Relaxed point defects in NaCs11Mg2Ge16 (P21)

Each is one defect in a periodic cell, named by the atoms that it adds and removes. Nearby atoms may have rearranged, and its site needn't be the most stable one. Unless it was free, the lattice is the bulk crystal's, which may come from another functional.

One interstitial Ge atom (Cs22Ge33Mg4Na2, charge -4), relaxed in r2SCAN:
61
Lattice="0.0357 0 13.4026 13.4696 0 0.0006 0 13.8703 0" pbc="T T T"
Cs 2.178 6.219 0.009
Cs 11.038 13.151 0.112
Cs 9.074 6.176 0.33
Ge 7.52 0.933 0.492
Ge 9.528 2.475 0.875
Ge 12.438 7.45 0.855
Cs 7.475 10.67 0.929
Ge 11.095 9.61 1.037
Na 12.668 2.573 1.315
Ge 13.388 9.489 2.195
Ge 7.504 2.841 2.298
Cs 3.609 2.483 2.471
Cs 3.653 9.308 2.638
Ge 9.904 1.311 3.049
Mg 7.36 0.134 3.126
Ge 11.329 8.205 3.11
Mg 0.139 6.451 3.318
Ge 4.675 12.834 3.469
Ge 13.474 3.799 4.008
Cs 10 4.83 4.054
Ge 2.798 6.122 4.059
Cs 10.993 11.826 4.157
Ge 12.102 1.701 4.308
Ge 6.685 11.458 4.36
Ge 2.164 4.016 5.349
Cs 1.851 0.419 5.52
Cs 5.92 3.632 5.549
Ge 4.472 11.527 5.637
Ge 5.88 13.628 5.649
Cs 0.876 9.788 5.82
Ge 1.048 6.157 5.977
Cs 9.387 0.777 6.637
Cs 4.565 7.92 6.725
Cs 11.285 7.363 6.993
Cs 12.779 3.165 7.647
Ge 7.799 6.595 7.651
Ge 9.075 4.433 7.755
Cs 7.568 10.706 7.753
Ge 12.832 12.851 7.772
Ge 11.271 10.901 7.878
Ge 6.898 4.513 9.006
Cs 2.95 4.593 9.083
Cs 3.211 11.696 9.251
Ge 10.91 12.689 9.608
Ge 12.973 11.029 9.738
Ge 9.047 5.804 9.863
Mg 6.595 7.054 10.118
Mg 13.404 13.75 10.285
Ge 2.275 1.225 10.491
Ge 4.057 7.968 10.5
Cs 9.694 2.204 10.778
Ge 6.026 9.697 10.937
Cs 9.985 9.215 10.961
Ge 0.055 2.493 11.299
Cs 5.841 3.82 12.443
Ge 3.959 9.598 12.393
Ge 2.242 2.675 12.525
Ge 5.634 7.723 12.647
Na 0.362 10.066 12.632
Ge 1.036 0.476 12.748
Cs 4.467 13.249 13.124

One interstitial Ge atom (Cs22Ge33Mg4Na2, charge +1, atomic moments summing to 0.4 μB), loosely relaxed in r2SCAN:
61
Lattice="0.0357 0 13.4026 13.4696 0 0.0006 0 13.8703 0" pbc="T T T"
Cs 9.102 6.318 0.184
Cs 11.789 13.238 0.266
Ge 12.429 7.651 0.512
Na 13.207 3.487 0.64
Ge 11.163 9.806 0.723
Cs 7.542 10.396 0.972
Ge 8.723 0.605 1.467
Ge 9.925 2.815 1.485
Ge 13.296 9.646 2.064
Cs 3.501 9.126 2.478
Cs 2.296 1.503 2.603
Ge 7.578 2.77 2.553
Ge 11.084 8.353 2.734
Mg 13.359 6.934 2.966
Ge 12.005 2.044 3.051
Ge 2.155 5.376 3.242
Mg 6.93 0.099 3.468
Ge 4.5 12.704 3.551
Ge 9.532 1.568 3.803
Ge 13.369 4.196 3.909
Cs 10.516 11.785 4.108
Cs 9.764 5.297 4.318
Ge 6.613 11.295 4.293
Ge 2.036 3.993 5.325
Ge 0.702 6.126 5.46
Ge 4.428 11.179 5.542
Cs 0.664 10.212 5.677
Cs 5.919 3.303 5.777
Ge 5.788 13.263 5.853
Cs 4.237 7.398 6.445
Cs 2.42 0.518 6.568
Cs 8.917 0.529 7.361
Cs 12.597 2.958 7.411
Cs 11.405 7.449 7.458
Ge 7.693 6.306 7.628
Cs 7.495 10.149 7.6
Ge 12.671 13.089 7.669
Ge 9.144 4.271 7.875
Ge 11.102 11.158 7.863
Ge 7.029 4.288 9.235
Cs 3.164 4.562 9.184
Cs 3.426 11.549 9.249
Ge 13.115 11.104 9.394
Ge 11.094 12.772 9.792
Ge 9.09 5.829 9.85
Mg 6.605 6.943 10.101
Mg 0.161 13.779 10.148
Ge 2.614 1.232 10.335
Ge 4.143 8.053 10.325
Cs 9.968 9.384 10.831
Ge 6.148 9.633 10.996
Cs 10.108 2.387 11.091
Ge 0.427 2.502 11.159
Ge 3.988 9.58 12.31
Ge 2.624 2.616 12.432
Na 0.584 10.123 12.358
Ge 1.428 0.418 12.511
Ge 5.551 7.618 12.577
Cs 6.014 3.819 12.792
Cs 2.144 6.269 12.918
Cs 4.845 13.238 13.079

One interstitial Ge atom (Cs22Ge33Mg4Na2, charge -1, atomic moments summing to 0.4 μB), relaxed in r2SCAN:
61
Lattice="0.0357 0 13.4026 13.4696 0 0.0006 0 13.8703 0" pbc="T T T"
Cs 9.23 6.195 0.013
Ge 12.519 7.709 0.684
Ge 7.876 0.543 0.898
Ge 11.014 9.698 0.916
Ge 9.401 2.547 0.978
Cs 7.392 10.251 1.059
Ge 0.937 13.252 1.322
Na 12.522 1.812 2.235
Ge 7.332 2.631 2.425
Ge 13.007 9.657 2.44
Cs 3.166 2.262 2.521
Cs 3.277 9.515 2.556
Ge 10.931 8.06 2.802
Ge 9.38 1.097 3.032
Mg 13.436 6.968 3.172
Mg 6.838 0.013 3.388
Ge 2.497 5.905 3.618
Ge 4.332 12.842 3.782
Ge 0.393 4.351 4.045
Cs 10.048 4.705 3.963
Cs 10.36 11.623 4.062
Ge 6.415 11.296 4.375
Ge 2.398 4.349 5.584
Cs 6.007 3.407 5.698
Ge 0.903 6.358 5.714
Cs 0.765 10.338 5.815
Ge 4.347 11.351 5.801
Ge 5.844 13.359 5.931
Cs 2.38 0.669 6.491
Cs 4.416 7.605 6.454
Cs 11.113 7.683 6.688
Cs 9.138 0.721 6.847
Ge 7.754 6.389 7.471
Ge 12.587 13.292 7.548
Cs 12.843 3.381 7.584
Ge 9.273 4.393 7.573
Ge 11.098 11.284 7.709
Cs 7.479 10.406 7.755
Ge 7.251 4.328 9.057
Cs 3.337 4.494 9.251
Ge 13.066 11.317 9.29
Cs 3.355 11.416 9.444
Ge 9.314 5.913 9.57
Ge 10.977 12.906 9.61
Mg 6.773 6.907 10.021
Mg 0.082 0.06 10.059
Ge 2.6 1.017 10.417
Ge 4.258 7.921 10.352
Cs 10.22 2.502 10.814
Cs 10.317 9.294 10.77
Ge 0.49 2.681 11.091
Ge 6.295 9.46 11.059
Ge 2.637 2.603 12.356
Ge 4.164 9.341 12.411
Cs 6.168 3.469 12.462
Ge 5.687 7.34 12.539
Ge 1.089 0.633 12.576
Na 0.62 10.603 13.115
Cs 2.136 6.119 13.166
Cs 11.08 13.131 13.235
Cs 4.474 13.078 13.273

One interstitial Ge atom (Cs22Ge33Mg4Na2, charge -3, atomic moments summing to 0.4 μB), relaxed in r2SCAN:
61
Lattice="0.0357 0 13.4026 13.4696 0 0.0006 0 13.8703 0" pbc="T T T"
Cs 11.189 13.165 0.172
Cs 9.089 6.271 0.321
Ge 7.751 0.846 0.617
Ge 12.468 7.461 0.85
Ge 9.527 2.618 0.889
Cs 7.506 10.676 0.94
Ge 11.127 9.619 1.015
Na 12.82 2.646 1.194
Ge 13.395 9.5 2.214
Ge 7.489 2.83 2.351
Cs 3.539 2.504 2.49
Cs 3.64 9.246 2.646
Ge 9.695 1.279 2.993
Ge 11.321 8.211 3.092
Mg 7.18 0.151 3.243
Mg 0.125 6.471 3.303
Ge 4.63 12.815 3.457
Ge 13.446 3.815 3.958
Ge 12.081 1.673 4.124
Cs 9.992 4.845 4.076
Ge 2.783 6.045 4.056
Cs 10.934 11.821 4.135
Ge 6.669 11.468 4.383
Cs 1.79 0.361 5.445
Ge 2.104 3.979 5.368
Cs 5.869 3.648 5.596
Ge 4.445 11.503 5.61
Ge 5.797 13.623 5.691
Cs 0.841 9.795 5.844
Ge 1.022 6.148 5.953
Cs 9.371 0.753 6.633
Cs 4.543 7.897 6.727
Cs 11.276 7.371 7.032
Cs 12.74 3.109 7.597
Ge 7.78 6.567 7.662
Ge 9.062 4.41 7.772
Cs 7.558 10.681 7.768
Ge 12.806 12.885 7.764
Ge 11.246 10.937 7.869
Ge 6.897 4.493 9.045
Cs 2.924 4.6 9.09
Cs 3.221 11.694 9.249
Ge 10.909 12.707 9.625
Ge 12.978 11.054 9.704
Ge 9.051 5.802 9.869
Mg 6.597 7.046 10.132
Mg 13.419 13.766 10.274
Ge 2.314 1.226 10.48
Ge 4.068 7.996 10.502
Cs 9.778 2.227 10.772
Cs 10.009 9.23 10.947
Ge 6.055 9.696 10.964
Ge 0.109 2.506 11.277
Ge 3.977 9.614 12.407
Ge 2.29 2.675 12.517
Cs 5.928 3.768 12.489
Na 0.426 10.045 12.631
Ge 1.087 0.474 12.725
Ge 5.631 7.718 12.66
Cs 4.51 13.273 13.116
Cs 2.234 6.216 13.394

Cs in place of one Ge atom (Cs23Ge31Mg4Na2, charge +1, atomic moments summing to 0.6 μB), relaxed in r2SCAN:
60
Lattice="0.0357 0 13.4026 13.4696 0 0.0006 0 13.8703 0" pbc="T T T"
Cs 4.394 13.085 0.034
Cs 9.131 6.172 0.208
Ge 12.524 7.689 0.761
Ge 7.847 0.544 0.903
Na 12.956 3.184 0.949
Ge 11.041 9.712 0.973
Ge 9.521 2.439 1.052
Cs 7.39 10.337 1.056
Ge 13.099 9.687 2.456
Ge 7.509 2.57 2.562
Cs 3.704 2.615 2.724
Cs 3.382 9.351 2.711
Ge 11.007 8.124 2.895
Ge 9.468 0.844 2.998
Mg 13.453 6.95 3.25
Cs 0.177 13.674 3.257
Mg 6.817 13.863 3.428
Ge 2.486 5.906 3.805
Ge 4.145 12.976 3.847
Ge 0.451 4.225 3.993
Cs 10.189 4.57 4.097
Ge 6.156 11.326 4.341
Cs 9.993 11.306 4.335
Ge 2.321 4.272 5.703
Cs 6.007 3.46 5.809
Ge 0.719 6.196 5.773
Ge 4.152 11.437 5.847
Ge 5.726 13.398 5.94
Cs 0.604 10.132 6.172
Cs 4.257 7.583 6.661
Cs 9.106 0.679 6.84
Cs 10.982 7.639 6.877
Cs 2.466 0.758 7.016
Ge 7.647 6.369 7.632
Cs 12.745 3.362 7.744
Ge 9.127 4.345 7.703
Cs 7.31 10.347 7.735
Ge 12.521 13.293 7.863
Ge 10.924 11.402 8.052
Ge 7.085 4.29 9.177
Cs 3.164 4.538 9.491
Ge 12.856 11.345 9.621
Cs 3.26 11.458 9.571
Ge 9.175 5.808 9.74
Mg 6.653 6.887 10.154
Mg 0.117 13.861 10.304
Ge 4.153 7.954 10.499
Cs 10.019 2.342 10.775
Ge 2.49 1.154 10.878
Cs 10.108 9.164 10.85
Ge 6.2 9.507 11.103
Ge 0.294 2.577 11.33
Ge 4.113 9.428 12.524
Cs 6.062 3.449 12.599
Na 0.364 10.189 12.622
Ge 5.647 7.435 12.664
Ge 0.935 0.512 12.921
Ge 2.312 2.638 12.866
Cs 10.979 13.058 13.095
Cs 2.244 6.247 13.347

Cs in place of one Ge atom (Cs23Ge31Mg4Na2, charge +3), relaxed in r2SCAN:
60
Lattice="0.0357 0 13.4026 13.4696 0 0.0006 0 13.8703 0" pbc="T T T"
Cs 2.494 6.162 0.087
Cs 9.055 6.257 0.07
Ge 12.573 7.273 0.632
Ge 11.26 9.425 0.633
Ge 8.102 0.623 0.696
Cs 7.581 10.33 0.826
Ge 9.71 2.566 0.939
Na 12.607 4.066 1.023
Ge 13.326 9.411 2.103
Ge 7.613 2.636 2.348
Cs 3.785 2.63 2.586
Cs 3.612 9.31 2.617
Ge 11.142 8.052 2.719
Ge 9.582 0.969 2.88
Mg 6.947 0.075 3.201
Mg 0.094 6.874 3.214
Ge 4.265 13.026 3.617
Cs 13.341 0.57 3.672
Ge 2.587 5.834 3.82
Cs 10.104 11.292 3.909
Ge 0.464 4.239 4.001
Cs 10.088 4.711 4.056
Ge 6.324 11.41 4.103
Cs 6.111 3.621 5.594
Ge 4.324 11.486 5.609
Ge 2.357 4.159 5.669
Cs 0.804 10.113 5.691
Ge 5.862 13.477 5.692
Ge 0.867 6.183 5.782
Cs 4.402 7.705 6.518
Cs 9.139 0.827 6.615
Cs 11.102 7.62 6.784
Cs 2.727 0.728 6.904
Ge 12.672 13.281 7.326
Ge 7.716 6.538 7.539
Ge 11.144 11.291 7.477
Cs 7.411 10.595 7.621
Cs 12.68 3.487 7.742
Ge 9.103 4.451 7.653
Ge 6.998 4.458 9.024
Ge 13.052 11.303 9.116
Cs 3.228 4.707 9.255
Cs 3.297 11.417 9.285
Ge 10.891 12.898 9.338
Ge 9.134 5.875 9.712
Mg 13.318 0.016 9.85
Mg 6.637 7.041 10.021
Ge 4.071 7.999 10.424
Cs 10.121 9.338 10.585
Cs 9.604 2.231 10.68
Ge 2.145 1.069 10.872
Ge 6.074 9.645 10.941
Ge 13.459 2.117 11.718
Ge 4.028 9.524 12.42
Cs 6.133 3.634 12.504
Ge 5.64 7.589 12.542
Na 0.828 9.49 12.525
Ge 2.125 2.604 12.705
Cs 11.399 13.038 13.228
Cs 4.702 13.097 13.24

Cs in place of one Ge atom (Cs23Ge31Mg4Na2, charge -1), relaxed in r2SCAN:
60
Lattice="0.0357 0 13.4026 13.4696 0 0.0006 0 13.8703 0" pbc="T T T"
Cs 9.143 6.315 0.111
Ge 12.55 7.57 0.635
Ge 11.19 9.701 0.716
Ge 8.006 0.749 0.786
Na 13.103 2.895 0.751
Cs 1.671 12.785 0.783
Cs 7.464 10.484 0.914
Ge 9.614 2.671 1.02
Ge 13.29 9.655 2.122
Ge 7.489 2.765 2.404
Cs 3.655 9.197 2.61
Cs 3.581 2.567 2.671
Ge 11.131 8.246 2.764
Ge 9.47 1.127 2.984
Mg 6.877 0.133 3.222
Mg 0.086 7 3.163
Ge 4.339 12.871 3.475
Ge 2.59 5.962 3.802
Ge 0.501 4.355 4.012
Cs 10.294 4.701 4.043
Cs 10.303 11.592 4.001
Ge 6.413 11.421 4.227
Ge 4.276 11.446 5.556
Cs 6.025 3.656 5.68
Ge 2.335 4.394 5.745
Ge 0.818 6.389 5.742
Cs 0.629 10.314 5.72
Ge 5.706 13.514 5.679
Cs 2.379 0.768 6.734
Cs 9.088 0.767 6.794
Cs 4.17 7.646 6.772
Cs 11.085 7.673 6.89
Ge 7.626 6.594 7.595
Cs 7.296 10.501 7.628
Ge 10.914 11.263 7.643
Ge 12.561 13.185 7.618
Cs 12.766 3.397 7.734
Ge 9.1 4.554 7.694
Ge 7.02 4.491 9.111
Cs 3.075 11.462 9.203
Ge 12.832 11.189 9.32
Cs 3.166 4.286 9.58
Ge 10.836 12.887 9.581
Ge 9.09 6.02 9.734
Mg 6.522 7.043 10.113
Mg 13.424 13.828 10.234
Ge 3.946 7.979 10.527
Ge 2.413 0.822 10.733
Cs 9.865 9.476 10.728
Cs 10.138 2.538 10.781
Ge 5.944 9.655 10.951
Ge 0.373 2.487 11.174
Na 0.54 9.582 12.098
Cs 5.191 13.333 12.341
Ge 3.902 9.621 12.439
Cs 6.009 3.672 12.561
Ge 5.511 7.67 12.655
Ge 2.386 2.251 12.792
Cs 2.193 5.898 13.254
Cs 11.277 13.287 13.304

Cs in place of one Ge atom (Cs23Ge31Mg4Na2, charge -3), relaxed in r2SCAN:
60
Lattice="0.0357 0 13.4026 13.4696 0 0.0006 0 13.8703 0" pbc="T T T"
Cs 9.093 6.128 0.071
Na 13.062 3.234 0.46
Ge 12.452 7.511 0.706
Ge 7.696 0.647 0.815
Ge 9.456 2.462 0.92
Ge 10.923 9.492 0.871
Cs 7.313 10.341 1.001
Cs 0.84 13.72 1.611
Ge 13.024 9.631 2.234
Ge 7.425 2.701 2.421
Cs 3.304 9.49 2.524
Cs 3.672 2.785 2.598
Ge 9.341 0.945 2.894
Ge 10.934 7.975 2.855
Mg 0.014 7.018 3.235
Mg 6.752 0.084 3.312
Ge 4.184 12.98 3.713
Ge 2.616 6.098 3.757
Cs 10.398 4.436 3.932
Ge 0.587 4.427 4.047
Cs 10.133 11.425 4.005
Ge 6.246 11.385 4.295
Cs 6.074 3.511 5.737
Ge 2.484 4.507 5.706
Ge 4.196 11.484 5.744
Ge 0.965 6.498 5.788
Cs 0.62 10.425 5.765
Ge 5.738 13.469 5.836
Cs 4.418 7.72 6.608
Cs 11.132 7.681 6.73
Cs 9.192 0.687 6.766
Cs 2.404 0.813 6.901
Ge 9.267 4.424 7.525
Ge 7.774 6.446 7.493
Ge 11.003 11.297 7.576
Cs 12.873 3.444 7.671
Cs 7.386 10.52 7.729
Ge 12.586 13.293 7.768
Ge 7.255 4.355 9.044
Ge 12.903 11.215 9.322
Cs 3.23 4.505 9.49
Cs 3.165 11.459 9.457
Ge 9.337 5.885 9.567
Ge 10.862 12.795 9.623
Mg 6.777 6.911 10.031
Ge 4.256 7.964 10.383
Ge 2.576 1.065 10.691
Cs 10.252 2.425 10.713
Cs 10.175 9.255 10.696
Mg 0.115 13.694 10.673
Ge 6.3 9.5 11.019
Ge 0.455 2.569 11.053
Cs 6.025 3.413 12.348
Ge 4.187 9.404 12.421
Ge 5.741 7.4 12.535
Na 0.459 10.426 12.55
Ge 2.45 2.529 12.7
Cs 4.513 13.116 13.037
Cs 2.221 6.168 13.181
Cs 10.755 12.95 13.203

Cs in place of one Ge atom (Cs23Ge31Mg4Na2, charge +2, atomic moments summing to 0.3 μB), relaxed in r2SCAN:
60
Lattice="0.0357 0 13.4026 13.4696 0 0.0006 0 13.8703 0" pbc="T T T"
Cs 2.52 6.165 0.12
Cs 9.061 6.248 0.077
Ge 12.585 7.297 0.62
Ge 11.261 9.449 0.62
Ge 8.076 0.601 0.684
Cs 7.553 10.483 0.747
Ge 9.68 2.552 0.935
Na 12.77 3.957 0.859
Ge 13.333 9.436 2.087
Ge 7.581 2.622 2.335
Cs 3.743 2.643 2.613
Cs 3.634 9.295 2.622
Ge 11.15 8.067 2.7
Ge 9.549 0.953 2.872
Mg 6.91 0.066 3.184
Mg 0.092 6.884 3.209
Cs 13.328 0.575 3.603
Ge 4.241 13.007 3.62
Ge 2.577 5.87 3.857
Cs 10.07 11.289 3.903
Ge 0.471 4.253 4.028
Cs 10.131 4.683 4.036
Ge 6.311 11.402 4.104
Cs 6.099 3.598 5.621
Ge 4.313 11.475 5.62
Ge 2.355 4.207 5.714
Cs 0.785 10.143 5.679
Ge 5.845 13.469 5.69
Ge 0.831 6.205 5.801
Cs 9.137 0.803 6.64
Cs 4.327 7.669 6.63
Cs 11.093 7.626 6.795
Cs 2.699 0.746 6.898
Ge 12.653 13.271 7.323
Ge 7.71 6.518 7.544
Ge 11.107 11.298 7.473
Cs 7.4 10.549 7.591
Ge 9.127 4.447 7.658
Cs 12.755 3.48 7.901
Ge 7.028 4.44 9.046
Ge 13.035 11.271 9.09
Cs 3.302 11.451 9.309
Cs 3.201 4.561 9.405
Ge 10.94 12.907 9.361
Ge 9.151 5.889 9.707
Mg 13.427 13.849 9.852
Mg 6.634 7.013 10.036
Ge 4.063 7.96 10.47
Cs 10.091 9.372 10.585
Ge 2.22 1.114 10.674
Cs 9.696 2.255 10.703
Ge 6.077 9.623 10.908
Ge 0.082 2.119 11.674
Ge 4.063 9.54 12.428
Cs 6.058 3.588 12.491
Na 0.81 9.503 12.473
Ge 5.674 7.607 12.567
Ge 2.136 2.591 12.74
Cs 11.487 13.112 13.208
Cs 4.451 13.203 13.215

Cs in place of one Ge atom (Cs23Ge31Mg4Na2, charge -2, atomic moments summing to 0.2 μB), relaxed in r2SCAN:
60
Lattice="0.0357 0 13.4026 13.4696 0 0.0006 0 13.8703 0" pbc="T T T"
Cs 9.122 6.153 0.068
Na 13.017 3.326 0.485
Ge 12.512 7.569 0.668
Ge 7.764 0.644 0.819
Ge 10.978 9.551 0.828
Ge 9.49 2.486 0.939
Cs 7.354 10.286 1.005
Cs 0.844 13.721 1.523
Ge 13.07 9.669 2.227
Ge 7.445 2.701 2.42
Cs 3.34 9.463 2.539
Cs 3.682 2.773 2.618
Ge 10.997 8.044 2.817
Ge 9.374 0.968 2.919
Mg 0.04 7.012 3.197
Mg 6.773 0.09 3.309
Ge 4.17 12.999 3.707
Ge 2.607 6.073 3.757
Cs 10.358 4.503 3.95
Ge 0.567 4.412 4.035
Cs 10.119 11.43 4.022
Ge 6.217 11.4 4.267
Cs 6.067 3.538 5.718
Ge 2.455 4.488 5.707
Ge 4.188 11.502 5.741
Ge 0.922 6.465 5.765
Cs 0.641 10.369 5.789
Ge 5.726 13.489 5.819
Cs 4.385 7.702 6.62
Cs 11.115 7.674 6.725
Cs 9.173 0.708 6.775
Cs 2.424 0.833 6.941
Ge 9.247 4.426 7.531
Ge 7.769 6.458 7.489
Ge 11.019 11.292 7.606
Cs 12.858 3.471 7.707
Cs 7.368 10.545 7.71
Ge 12.601 13.283 7.745
Ge 7.223 4.361 9.026
Ge 12.913 11.214 9.334
Cs 3.241 4.418 9.527
Cs 3.186 11.462 9.471
Ge 9.31 5.877 9.577
Ge 10.863 12.812 9.618
Mg 6.758 6.912 10.02
Ge 4.236 7.941 10.391
Mg 0.043 13.759 10.509
Cs 10.202 2.433 10.713
Cs 10.137 9.259 10.68
Ge 2.519 0.978 10.802
Ge 6.276 9.497 11.009
Ge 0.421 2.558 11.109
Cs 6.037 3.391 12.354
Ge 4.178 9.389 12.424
Ge 5.738 7.397 12.533
Na 0.417 10.233 12.492
Ge 2.415 2.489 12.764
Cs 4.568 13.087 13.097
Cs 2.262 6.136 13.197
Cs 10.85 13.021 13.203

Na in place of one Ge atom (Cs22Ge31Mg4Na3, charge +1), relaxed in r2SCAN:
60
Lattice="0.0357 0 13.4026 13.4696 0 0.0006 0 13.8703 0" pbc="T T T"
Cs 9.17 6.46 0.177
Cs 11.618 13.503 0.25
Ge 12.615 7.615 0.593
Ge 11.357 9.798 0.741
Ge 8.155 0.803 0.826
Cs 7.616 10.552 0.898
Na 12.631 3.599 0.986
Ge 9.58 2.842 1.128
Na 1.948 12.056 1.402
Ge 0.061 9.623 2.065
Cs 3.551 2.446 2.368
Ge 7.419 2.799 2.429
Cs 3.949 8.938 2.586
Ge 11.317 8.38 2.804
Ge 9.472 1.29 3.099
Mg 0.142 6.932 3.102
Mg 6.909 0.178 3.223
Ge 4.403 12.731 3.213
Ge 2.577 5.792 3.738
Ge 0.438 4.229 3.927
Cs 10.394 11.704 4.009
Cs 10.151 4.895 4.167
Ge 6.456 11.474 4.229
Cs 1.747 0.501 5.412
Ge 4.216 11.398 5.378
Ge 5.437 13.582 5.521
Ge 2.301 4.176 5.631
Cs 5.994 3.621 5.66
Ge 0.799 6.195 5.678
Cs 0.642 10.106 5.751
Cs 4.211 7.64 6.649
Cs 8.94 0.721 6.846
Cs 11.201 7.614 7.171
Ge 7.661 6.56 7.6
Cs 7.341 10.48 7.589
Cs 12.698 3.277 7.711
Ge 11.028 11.325 7.667
Ge 12.598 13.308 7.674
Ge 9.089 4.494 7.777
Ge 6.958 4.493 9.11
Cs 3.18 11.737 9.214
Cs 3.134 4.479 9.317
Ge 12.901 11.243 9.334
Ge 10.844 12.891 9.625
Ge 9.035 5.966 9.817
Mg 6.535 7.106 10.083
Mg 13.351 13.862 10.275
Ge 3.981 8.077 10.439
Cs 9.923 9.508 10.796
Cs 9.974 2.439 10.887
Ge 5.97 9.746 10.944
Ge 0.205 2.395 11.623
Ge 2.537 2.173 12.214
Na 0.616 10.008 12.211
Ge 1.687 13.805 12.261
Ge 3.896 9.655 12.398
Cs 6.164 3.849 12.616
Ge 5.533 7.734 12.596
Cs 5.131 13.271 12.736
Cs 2.26 5.994 13.159

Na in place of one Ge atom (Cs22Ge31Mg4Na3, charge +3), relaxed in r2SCAN:
60
Lattice="0.0357 0 13.4026 13.4696 0 0.0006 0 13.8703 0" pbc="T T T"
Cs 9.043 6.257 0.205
Cs 11.32 13.148 0.273
Ge 12.417 7.447 0.698
Ge 11.1 9.589 0.81
Ge 7.953 0.632 0.926
Na 12.995 3.03 0.873
Cs 7.525 10.551 0.98
Ge 9.537 2.577 1.084
Ge 13.25 9.558 2.145
Ge 7.398 2.731 2.435
Cs 3.3 2.276 2.596
Cs 3.574 9.285 2.58
Ge 11.101 8.188 2.87
Ge 9.408 1.152 3.136
Mg 0.076 6.965 3.174
Mg 6.861 0.077 3.379
Ge 2.54 5.855 3.716
Ge 4.369 12.781 3.661
Cs 10.309 4.772 3.758
Ge 0.434 4.269 3.978
Cs 10.402 11.552 4.026
Ge 6.49 11.357 4.351
Cs 5.801 3.461 5.597
Ge 2.333 4.256 5.628
Ge 0.829 6.257 5.728
Cs 0.77 10.381 5.664
Ge 4.366 11.325 5.704
Ge 5.749 13.408 5.86
Cs 2.368 0.599 6.449
Cs 4.289 7.624 6.496
Cs 9.117 0.305 6.815
Cs 11.259 7.81 6.839
Na 9.302 4.1 7.278
Cs 13.033 3.134 7.644
Ge 7.724 6.573 7.688
Cs 7.45 10.491 7.717
Ge 12.65 13.226 7.725
Ge 11.118 11.262 7.76
Ge 6.984 4.533 9.025
Cs 3.013 4.641 9.318
Cs 3.311 11.651 9.333
Ge 13.045 11.2 9.398
Ge 9.087 5.839 9.672
Ge 10.946 12.784 9.744
Mg 6.597 7.051 10.212
Mg 13.454 13.828 10.288
Ge 4.119 8.015 10.37
Ge 2.381 1.237 10.498
Cs 10.129 9.313 10.773
Cs 9.95 2.234 11.001
Ge 6.186 9.601 11.043
Ge 0.236 2.606 11.254
Ge 4.034 9.506 12.359
Ge 2.425 2.651 12.54
Cs 6.04 3.46 12.527
Na 0.354 10.076 12.511
Ge 5.572 7.533 12.634
Ge 1.084 0.536 12.731
Cs 4.474 13.188 13.241
Cs 2.171 6.165 13.274

Na in place of one Ge atom (Cs22Ge31Mg4Na3, charge -1, atomic moments summing to 0.5 μB), relaxed in r2SCAN:
60
Lattice="0.0357 0 13.4026 13.4696 0 0.0006 0 13.8703 0" pbc="T T T"
Cs 9.136 6.183 0.027
Ge 12.469 7.541 0.68
Ge 7.889 0.701 0.807
Ge 11.021 9.592 0.81
Ge 9.507 2.621 0.993
Na 13.044 3.048 0.992
Cs 7.388 10.119 1.115
Ge 13.074 9.615 2.26
Ge 7.399 2.742 2.395
Cs 3.337 9.478 2.581
Cs 3.517 2.504 2.673
Ge 10.967 8.086 2.806
Ge 9.39 1.112 2.977
Mg 13.466 6.979 3.195
Mg 6.858 0.09 3.299
Ge 4.328 12.895 3.644
Ge 2.547 6 3.753
Ge 0.481 4.361 4.043
Cs 10.214 4.629 4.023
Cs 10.308 11.596 3.987
Ge 6.412 11.39 4.325
Cs 6.033 3.545 5.695
Ge 2.386 4.411 5.69
Cs 0.686 10.402 5.715
Ge 4.309 11.44 5.7
Ge 0.843 6.388 5.754
Ge 5.779 13.476 5.815
Cs 2.381 0.736 6.625
Cs 4.316 7.668 6.622
Cs 11.068 7.705 6.739
Cs 9.137 0.748 6.783
Ge 7.714 6.461 7.514
Ge 9.208 4.441 7.606
Ge 10.985 11.312 7.627
Ge 12.56 13.277 7.607
Cs 7.372 10.496 7.73
Cs 12.844 3.408 7.77
Ge 7.165 4.379 9.069
Ge 12.937 11.204 9.235
Cs 3.182 4.456 9.436
Cs 3.211 11.44 9.401
Ge 9.243 5.925 9.624
Ge 10.909 12.851 9.613
Mg 6.695 6.945 10.043
Mg 0.055 13.768 10.173
Ge 4.168 7.94 10.416
Ge 2.427 1.026 10.588
Cs 10.111 9.329 10.715
Cs 10.074 2.429 10.78
Ge 6.192 9.526 11.048
Ge 0.296 2.492 11.34
Ge 4.089 9.403 12.444
Cs 6.002 3.529 12.461
Ge 2.381 2.562 12.641
Ge 5.654 7.423 12.565
Na 0.529 10.153 12.675
Cs 4.83 13.091 12.971
Na 1.28 13.788 13.218
Cs 2.237 6.152 13.294
Cs 11.076 13.137 13.36
